Orthorhombic Sc2Ni8AlIn from first principles

Sc2Ni8AlIn was modelled from ScNi4Ga (Cmmm; itself a constructed crystal) by replacing Ga by Al, then replacing 50% of the Al by In in an ordered pattern.

r2SCAN: meta-GGA DFT, gave the structure
HSE06: hybrid DFT, relaxed for itself
PBEsol: plane-wave DFT, relaxed for itself
MACE-MPA-0: machine-learned potential, relaxed for itself

Computing times, on virtual CPUs of a shared AMD EPYC server
Method | k-points | One run
r2SCAN | 7×7×7 | 2.1 min on 1 CPU
PBEsol | 7×7×7 | 74 s on 1 CPU
r2SCAN (second run) | 7×7×7 | 67 s on 1 CPU
HSE12s | 7×7×7 | 1.7 min on 12 CPUs
HSE06 | 7×7×7 | 87 s on 12 CPUs
MACE-MPA-0 | n/a | under 1 s on 1 CPU
One run is the wall time to compute the 12-atom cell from scratch, at fixed geometry with those k-points, plus any analysis of its bands, orbitals and charges, which differs between methods.

The properties listed below are for a state with no moment on Ni. HSE06 tends to make a metal's bands too wide and its moments too large, so a GGA is often nearer to measurement. The density of states is a broadened average over interpolated bands, and can be 20% or more from the value at the Fermi level itself.

data_Sc2Ni8AlIn
_symmetry_space_group_name_H-M 'Immm'
_symmetry_Int_Tables_number 71
_cell_length_a 4.8
_cell_length_b 8.079
_cell_length_c 8.459
_cell_angle_alpha 90
_cell_angle_beta 90
_cell_angle_gamma 90
loop_
_atom_site_label
_atom_site_fract_x
_atom_site_fract_y
_atom_site_fract_z
Sc1 0 0.2285 0
Ni1 0.2469 0 0.2354
Ni2 0 0.2526 0.3188
In1 0 0 0.5
Al1 0.5 0 0

Property | r2SCAN | HSE06 | PBEsol | MACE-MPA-0
Formation energy (eV/atom) | −0.364 | −0.336 | −0.384 | −0.369
Volume per atom (Å³) | 13.67 | 13.72 | 13.51 | 14.01
Bulk modulus (GPa) | n/a | 145 | 155 | 131
Density of states within 0.4 eV of E_F (states/eV per atom) | 0.71 | 0.44 | 0.75 | n/a
Shear modulus (GPa) | n/a | 62 | 70 | 59
Debye temperature from elasticity (K) | n/a | 412 | 437 | 401

It has no band gap in r2SCAN, and the states at the Fermi level are mainly Ni d. It has none in HSE12s or HSE06 either.

At 0 K, r2SCAN finds no imaginary vibration at the zone centre.